Relaxed structures from a DFT study of Zr in place of Hf at the 180° domain wall on (100) in polar orthorhombic (Pca21) HfO2

They can include metastable forms and reference structures, such as a clean host or a free molecule. Learned potentials proposed many of the starting structures, and made any amorphous part.

The defect with the wall at one place (Hf63O128Zr), relaxed in r2SCAN+rVV10:
192
Lattice="5.0433 5.0175 0 -5.0433 5.0175 0 -0.0796 -0.0986 41.7542" pbc="T T T"
Hf -4.945 4.925 0.163
Hf 0.098 4.925 0.163
O -2.794 5.774 0.608
O 2.25 5.774 0.608
O -1.241 3.401 1.254
O -1.241 8.418 1.254
O 1.279 3.591 1.36
O 1.279 8.608 1.36
O -0.474 0.783 1.941
O -0.474 5.801 1.941
Hf -2.405 4.882 2.43
Hf 2.639 4.883 2.43
Hf 0.069 2.56 2.771
Hf 0.069 7.578 2.771
O -3.083 6.618 3.24
O 1.96 6.618 3.24
O -1.169 3.937 3.848
O 3.874 3.936 3.848
O -3.696 3.92 3.977
O 1.347 3.92 3.977
O -0.593 1.58 4.524
O -0.593 6.597 4.524
Hf -2.437 2.555 5.034
Hf -2.437 7.573 5.034
Hf 0.087 4.883 5.381
Hf 0.087 9.9 5.381
O -3.116 5.862 5.882
O 1.927 5.862 5.882
O -1.177 3.511 6.44
O -1.176 8.528 6.44
O 1.346 3.516 6.594
O 1.346 8.534 6.594
O -0.598 0.844 7.137
O -0.598 5.862 7.137
Hf -2.436 4.885 7.65
Hf 2.607 4.885 7.65
Hf 0.083 2.554 7.993
Hf 0.083 7.572 7.993
O -3.122 6.593 8.504
O 1.921 6.593 8.504
O -1.177 3.925 9.05
O 3.866 3.925 9.05
O -3.699 3.924 9.209
O 1.345 3.924 9.209
O -0.602 1.576 9.751
O -0.602 6.593 9.751
Hf -2.439 2.554 10.265
Hf -2.439 7.572 10.265
Hf 0.083 4.886 10.607
Hf 0.083 9.903 10.607
O -3.124 5.864 11.121
O 1.919 5.865 11.121
O -1.178 3.516 11.663
O -1.177 8.534 11.663
O 1.344 3.515 11.823
O 1.344 8.533 11.823
O -0.602 0.847 12.367
O -0.602 5.865 12.367
Hf -2.439 4.886 12.88
Hf 2.604 4.886 12.88
Hf 0.083 2.554 13.222
Hf 0.083 7.573 13.221
O -3.122 6.595 13.734
O 1.922 6.596 13.734
O -1.178 3.924 14.278
O 3.866 3.924 14.277
O -3.7 3.928 14.435
O 1.343 3.927 14.434
O -0.597 1.578 14.988
O -0.597 6.595 14.987
Hf -2.439 2.555 15.493
Hf -2.438 7.573 15.493
Hf -4.957 4.886 15.838
Hf 0.086 4.885 15.836
O -3.113 5.859 16.345
O 1.929 5.858 16.344
O -1.177 3.517 16.893
O -1.176 8.536 16.89
O 1.344 3.51 17.038
O 1.344 8.527 17.038
O -0.579 0.835 17.625
O -0.581 5.852 17.62
Hf -2.438 4.883 18.107
Hf 2.606 4.882 18.105
Hf 0.091 2.564 18.447
Hf 0.095 7.573 18.449
O -3.087 6.62 18.941
O 1.966 6.623 18.937
O -1.188 3.91 19.514
O 3.85 3.892 19.503
O -3.708 3.946 19.622
O 1.333 3.953 19.623
O -0.483 1.645 20.291
O -0.476 6.644 20.29
Hf -2.445 2.546 20.716
Hf -2.441 7.559 20.714
Zr -4.941 4.874 21.041
Hf 0.112 4.862 21.045
O -2.782 5.719 21.446
O 2.261 5.713 21.438
O 1.242 3.302 22.181
O -1.277 3.637 22.185
O 1.248 8.315 22.189
O -1.283 8.64 22.193
O 0.261 0.699 22.931
O 0.265 5.716 22.923
Hf -2.674 4.861 23.321
Hf 2.37 4.86 23.321
Hf -0.116 2.544 23.654
Hf -0.114 7.556 23.652
O -2.065 6.633 24.083
O 2.978 6.636 24.078
O -3.896 3.945 24.742
O 1.148 3.945 24.741
O -1.375 3.9 24.852
O 3.668 3.9 24.852
O 0.523 1.602 25.43
O 0.525 6.617 25.429
Hf -2.652 2.553 25.914
Hf 2.393 2.552 25.914
Hf -0.123 4.877 26.258
Hf -0.123 9.895 26.257
O -1.978 5.848 26.746
O 3.064 5.848 26.744
O 1.14 3.505 27.326
O 1.14 8.522 27.326
O -1.383 3.511 27.47
O -1.383 8.529 27.47
O 0.553 0.834 28.02
O 0.553 5.852 28.02
Hf -2.646 4.88 28.527
Hf 2.397 4.88 28.526
Hf -0.121 2.55 28.87
Hf -0.121 7.567 28.87
O -1.964 6.59 29.377
O 3.079 6.59 29.377
O -3.904 3.922 29.93
O 1.14 3.922 29.93
O -1.383 3.92 30.085
O 3.66 3.92 30.085
O 0.56 1.573 30.63
O 0.561 6.591 30.63
Hf -2.644 2.55 31.141
Hf 2.4 2.55 31.141
Hf -0.121 4.881 31.484
Hf -0.121 9.899 31.484
O -1.96 5.859 31.996
O 3.083 5.859 31.996
O 1.139 3.511 32.541
O 1.139 8.528 32.541
O -1.383 3.51 32.698
O -1.383 8.527 32.698
O 0.561 0.842 33.245
O 0.561 5.859 33.245
Hf -2.643 4.881 33.756
Hf 2.4 4.881 33.756
Hf -0.124 2.55 34.099
Hf -0.124 7.568 34.099
O -1.963 6.591 34.611
O 3.081 6.591 34.611
O -3.906 3.919 35.155
O 1.138 3.92 35.155
O -1.383 3.925 35.309
O 3.66 3.925 35.309
O 0.556 1.574 35.867
O 0.556 6.591 35.867
Hf -2.647 2.553 36.368
Hf 2.397 2.553 36.368
Hf -0.123 4.88 36.715
Hf 4.921 4.88 36.715
O -1.968 5.856 37.224
O 3.076 5.855 37.224
O 1.136 3.516 37.773
O 1.136 8.533 37.773
O -1.391 3.499 37.901
O -1.391 8.516 37.901
O 0.523 0.817 38.509
O 0.524 5.835 38.509
Hf -2.628 4.875 38.978
Hf 2.415 4.875 38.978
Hf -0.155 2.553 39.318
Hf -0.155 7.571 39.318
O -2.086 6.652 39.807
O 2.957 6.652 39.807
O -3.838 3.845 40.389
O 1.205 3.844 40.389
O -1.319 4.035 40.495
O 3.725 4.035 40.495
O 0.234 1.661 41.141
O 0.234 6.679 41.141
Hf -2.658 2.51 41.586
Hf 2.386 2.51 41.586

The defect with the wall at one place (Hf63O128Zr), relaxed in r2SCAN+rVV10:
192
Lattice="5.0433 5.0175 0 -5.0433 5.0175 0 -0.0796 -0.0986 41.7542" pbc="T T T"
Hf -4.944 4.926 0.162
Hf 0.099 4.926 0.162
O -2.793 5.774 0.608
O 2.25 5.774 0.608
O -1.24 3.401 1.253
O -1.24 8.418 1.253
O 1.279 3.591 1.36
O 1.279 8.609 1.36
O -0.473 0.783 1.941
O -0.473 5.801 1.941
Hf -2.404 4.882 2.43
Hf 2.639 4.883 2.43
Hf 0.069 2.56 2.77
Hf 0.069 7.578 2.77
O -3.083 6.618 3.24
O 1.961 6.618 3.24
O -1.168 3.936 3.848
O 3.875 3.936 3.848
O -3.695 3.919 3.977
O 1.348 3.919 3.977
O -0.592 1.579 4.524
O -0.592 6.597 4.524
Hf -2.436 2.555 5.033
Hf -2.436 7.572 5.033
Hf 0.087 4.882 5.381
Hf 0.088 9.9 5.381
O -3.115 5.862 5.882
O 1.928 5.861 5.882
O -1.176 3.51 6.44
O -1.176 8.527 6.44
O 1.347 3.515 6.594
O 1.347 8.533 6.594
O -0.597 0.843 7.137
O -0.597 5.861 7.137
Hf -2.435 4.884 7.65
Hf 2.608 4.884 7.65
Hf 0.084 2.553 7.992
Hf 0.084 7.571 7.992
O -3.122 6.591 8.505
O 1.922 6.591 8.504
O -1.176 3.924 9.05
O 3.867 3.924 9.05
O -3.698 3.922 9.209
O 1.346 3.922 9.209
O -0.602 1.574 9.751
O -0.602 6.592 9.751
Hf -2.438 2.553 10.265
Hf -2.438 7.57 10.265
Hf 0.084 4.885 10.607
Hf 0.084 9.902 10.607
O -3.124 5.864 11.122
O 1.919 5.864 11.121
O -1.177 3.514 11.663
O -1.177 8.532 11.663
O 1.345 3.515 11.825
O 1.345 8.532 11.824
O -0.602 0.846 12.365
O -0.603 5.864 12.365
Hf -2.438 4.885 12.88
Hf 2.605 4.885 12.88
Hf 0.083 2.552 13.222
Hf 0.083 7.57 13.221
O -3.124 6.591 13.736
O 1.919 6.592 13.736
O -1.177 3.922 14.278
O 3.867 3.922 14.277
O -3.699 3.924 14.439
O 1.345 3.923 14.438
O -0.602 1.574 14.982
O -0.602 6.59 14.981
Hf -2.439 2.553 15.494
Hf -2.438 7.57 15.495
Hf -4.959 4.885 15.838
Hf 0.083 4.884 15.836
O 1.921 5.861 16.35
O -3.121 5.862 16.351
O -1.176 3.514 16.893
O -1.175 8.533 16.89
O 1.345 3.511 17.05
O 1.345 8.528 17.049
O -0.595 0.844 17.606
O -0.597 5.86 17.602
Hf -2.439 4.883 18.109
Hf 2.604 4.883 18.107
Hf 0.086 2.558 18.452
Hf 0.09 7.567 18.452
O -3.118 6.593 18.966
O 1.933 6.595 18.962
O -1.176 3.927 19.511
O 3.862 3.911 19.501
O -3.696 3.921 19.65
O 1.343 3.927 19.655
O -0.582 1.598 20.239
O -0.573 6.604 20.24
Hf -2.438 2.559 20.727
Hf -2.433 7.573 20.724
Zr -4.954 4.886 21.064
Hf 0.096 4.88 21.069
O -3.063 5.83 21.558
O 1.971 5.828 21.552
O -1.18 3.532 22.131
O -1.185 8.544 22.138
O 1.339 3.486 22.241
O 1.342 8.5 22.247
O -0.489 0.797 22.921
O -0.477 5.809 22.91
Hf -2.437 4.891 23.334
Hf 2.6 4.894 23.335
Hf 0.121 2.574 23.666
Hf 0.115 7.59 23.665
O -2.803 6.736 24.058
O 2.229 6.735 24.059
O -1.278 3.793 24.801
O 3.764 3.8 24.801
O -3.8 4.133 24.801
O 1.243 4.133 24.802
O 0.257 1.721 25.546
O 0.246 6.737 25.546
Hf -2.677 2.572 25.937
Hf 2.371 2.572 25.938
Hf -0.117 4.893 26.269
Hf 4.927 4.895 26.268
O -2.073 5.811 26.692
O 2.972 5.814 26.692
O 1.149 3.487 27.358
O 1.147 8.505 27.357
O -1.376 3.532 27.467
O -1.375 8.551 27.467
O 0.521 0.813 28.046
O 0.521 5.831 28.045
Hf -2.653 4.879 28.53
Hf 2.391 4.88 28.53
Hf -0.124 2.556 28.873
Hf -0.124 7.573 28.873
O -1.981 6.603 29.358
O 3.063 6.603 29.358
O -3.904 3.928 29.941
O 1.139 3.928 29.941
O -1.384 3.921 30.085
O 3.659 3.922 30.085
O 0.551 1.581 30.636
O 0.551 6.598 30.635
Hf -2.647 2.553 31.142
Hf 2.396 2.553 31.141
Hf -0.122 4.883 31.486
Hf 4.922 4.883 31.486
O -1.966 5.859 31.991
O 3.077 5.859 31.991
O 1.139 3.511 32.545
O 1.139 8.528 32.545
O -1.383 3.512 32.698
O -1.383 8.529 32.698
O 0.558 0.842 33.247
O 0.558 5.859 33.247
Hf -2.643 4.883 33.756
Hf 2.4 4.883 33.756
Hf -0.124 2.552 34.099
Hf -0.124 7.57 34.099
O -1.964 6.594 34.609
O 3.079 6.594 34.609
O -3.905 3.922 35.156
O 1.138 3.922 35.156
O -1.383 3.927 35.308
O 3.66 3.926 35.308
O 0.555 1.576 35.867
O 0.555 6.594 35.867
Hf -2.646 2.554 36.368
Hf 2.397 2.554 36.368
Hf -0.122 4.882 36.715
Hf 4.921 4.881 36.715
O -1.967 5.856 37.224
O 3.076 5.857 37.224
O 1.137 3.517 37.773
O 1.137 8.534 37.773
O -1.39 3.5 37.901
O -1.39 8.517 37.901
O 0.524 0.818 38.509
O 0.524 5.835 38.509
Hf -2.627 4.876 38.978
Hf 2.416 4.876 38.978
Hf -0.154 2.554 39.318
Hf -0.154 7.572 39.318
O -2.086 6.653 39.807
O 2.958 6.653 39.807
O -3.837 3.845 40.389
O 1.206 3.845 40.389
O -1.318 4.036 40.495
O 3.725 4.036 40.495
O 0.234 1.662 41.141
O 0.234 6.68 41.141
Hf -2.657 2.511 41.586
Hf 2.386 2.511 41.586

The defect with the wall at one place (Hf63O128Zr), relaxed in r2SCAN+rVV10:
192
Lattice="5.0433 5.0175 0 -5.0433 5.0175 0 -0.0796 -0.0986 41.7542" pbc="T T T"
Hf -4.944 4.926 0.162
Hf 0.099 4.926 0.162
O -2.793 5.774 0.608
O 2.251 5.774 0.608
O -1.239 3.401 1.253
O -1.239 8.418 1.253
O 1.28 3.591 1.36
O 1.28 8.608 1.36
O -0.473 0.783 1.941
O -0.473 5.801 1.941
Hf -2.404 4.882 2.43
Hf 2.64 4.882 2.43
Hf 0.07 2.56 2.77
Hf 0.07 7.578 2.77
O -3.082 6.618 3.24
O 1.961 6.618 3.24
O -1.168 3.936 3.848
O 3.876 3.936 3.848
O -3.695 3.919 3.977
O 1.348 3.919 3.977
O -0.591 1.579 4.524
O -0.591 6.597 4.524
Hf -2.436 2.554 5.033
Hf -2.436 7.572 5.033
Hf 0.088 4.882 5.381
Hf 0.088 9.9 5.381
O -3.115 5.861 5.882
O 1.928 5.861 5.882
O -1.176 3.51 6.44
O -1.175 8.527 6.44
O 1.347 3.515 6.595
O 1.347 8.533 6.595
O -0.597 0.843 7.137
O -0.597 5.861 7.137
Hf -2.435 4.884 7.65
Hf 2.608 4.884 7.65
Hf 0.084 2.553 7.993
Hf 0.084 7.57 7.993
O -3.122 6.591 8.505
O 1.922 6.591 8.504
O -1.176 3.924 9.05
O 3.867 3.924 9.05
O -3.698 3.922 9.21
O 1.346 3.922 9.21
O -0.602 1.574 9.75
O -0.602 6.592 9.751
Hf -2.438 2.552 10.265
Hf -2.438 7.57 10.265
Hf 0.084 4.884 10.607
Hf 0.084 9.902 10.607
O -3.124 5.864 11.122
O 1.919 5.864 11.122
O -1.177 3.514 11.663
O -1.177 8.532 11.662
O 1.345 3.515 11.825
O 1.345 8.532 11.825
O -0.603 0.846 12.365
O -0.603 5.864 12.365
Hf -2.439 4.885 12.88
Hf 2.605 4.884 12.88
Hf 0.083 2.552 13.222
Hf 0.083 7.57 13.221
O -3.125 6.59 13.737
O 1.918 6.59 13.737
O -1.177 3.922 14.277
O 3.866 3.922 14.277
O -3.699 3.922 14.44
O 1.345 3.922 14.44
O -0.604 1.573 14.981
O -0.604 6.59 14.98
Hf -2.439 2.552 15.495
Hf -2.438 7.569 15.495
Hf -4.96 4.885 15.838
Hf 0.083 4.884 15.836
O -3.124 5.864 16.353
O 1.918 5.863 16.352
O -1.177 3.514 16.893
O -1.176 8.532 16.89
O 1.345 3.513 17.054
O 1.345 8.53 17.053
O -0.601 0.846 17.601
O -0.603 5.862 17.597
Hf -2.439 4.883 18.111
Hf 2.604 4.883 18.109
Hf 0.083 2.557 18.452
Hf 0.086 7.566 18.452
O -3.128 6.587 18.972
O 1.923 6.589 18.968
O -1.177 3.926 19.51
O 3.861 3.912 19.501
O -3.695 3.916 19.661
O 1.343 3.924 19.666
O -0.599 1.587 20.221
O -0.591 6.594 20.222
Hf -2.44 2.555 20.729
Hf -2.436 7.571 20.726
Zr -4.959 4.888 21.067
Hf 0.09 4.883 21.072
O -3.094 5.855 21.584
O 1.939 5.852 21.578
O -1.173 3.515 22.128
O -1.177 8.525 22.135
O 1.346 3.506 22.273
O 1.352 8.52 22.279
O -0.581 0.836 22.867
O -0.569 5.847 22.86
Hf -2.43 4.88 23.344
Hf 2.608 4.879 23.345
Hf 0.097 2.558 23.688
Hf 0.096 7.574 23.687
O -3.078 6.622 24.172
O 1.964 6.621 24.174
O -1.18 3.902 24.75
O 3.862 3.903 24.75
O -3.704 3.948 24.86
O 1.339 3.948 24.86
O -0.484 1.625 25.529
O -0.485 6.641 25.526
Hf -2.44 2.541 25.949
Hf -2.44 7.559 25.949
Hf -4.925 4.864 26.279
Hf 0.117 4.864 26.28
O -2.807 5.716 26.672
O 2.235 5.716 26.673
O 1.244 3.302 27.416
O -1.278 3.639 27.416
O 1.244 8.319 27.416
O -1.278 8.657 27.416
O 0.252 0.699 28.16
O 0.25 5.716 28.16
Hf -2.674 4.863 28.552
Hf 2.369 4.863 28.553
Hf -0.116 2.542 28.883
Hf -0.116 7.56 28.883
O -2.072 6.641 29.307
O 2.972 6.64 29.307
O -3.895 3.948 29.973
O 1.148 3.948 29.973
O -1.375 3.902 30.082
O 3.668 3.902 30.082
O 0.521 1.605 30.661
O 0.521 6.622 30.661
Hf -2.652 2.555 31.145
Hf 2.391 2.555 31.145
Hf -0.124 4.88 31.488
Hf 4.92 4.879 31.488
O -1.982 5.849 31.973
O 3.061 5.849 31.973
O 1.139 3.507 32.556
O 1.139 8.524 32.557
O -1.383 3.512 32.698
O -1.383 8.53 32.698
O 0.549 0.836 33.253
O 0.549 5.854 33.252
Hf -2.646 4.881 33.755
Hf 2.397 4.882 33.755
Hf -0.123 2.553 34.101
Hf -0.123 7.57 34.101
O -1.969 6.596 34.604
O 3.074 6.596 34.604
O -3.904 3.924 35.16
O 1.139 3.924 35.16
O -1.383 3.926 35.308
O 3.66 3.926 35.308
O 0.552 1.578 35.869
O 0.552 6.596 35.869
Hf -2.646 2.554 36.367
Hf 2.397 2.554 36.367
Hf -0.122 4.881 36.716
Hf 4.922 4.881 36.716
O -1.969 5.856 37.222
O 3.075 5.856 37.222
O 1.138 3.516 37.774
O 1.138 8.533 37.774
O -1.39 3.5 37.9
O -1.39 8.517 37.9
O 0.523 0.817 38.509
O 0.523 5.835 38.509
Hf -2.627 4.876 38.978
Hf 2.416 4.876 38.978
Hf -0.154 2.554 39.318
Hf -0.154 7.571 39.318
O -2.086 6.653 39.806
O 2.958 6.653 39.806
O -3.837 3.845 40.389
O 1.207 3.845 40.389
O -1.317 4.035 40.495
O 3.726 4.035 40.495
O 0.235 1.662 41.141
O 0.235 6.68 41.141
Hf -2.656 2.51 41.586
Hf 2.387 2.51 41.586
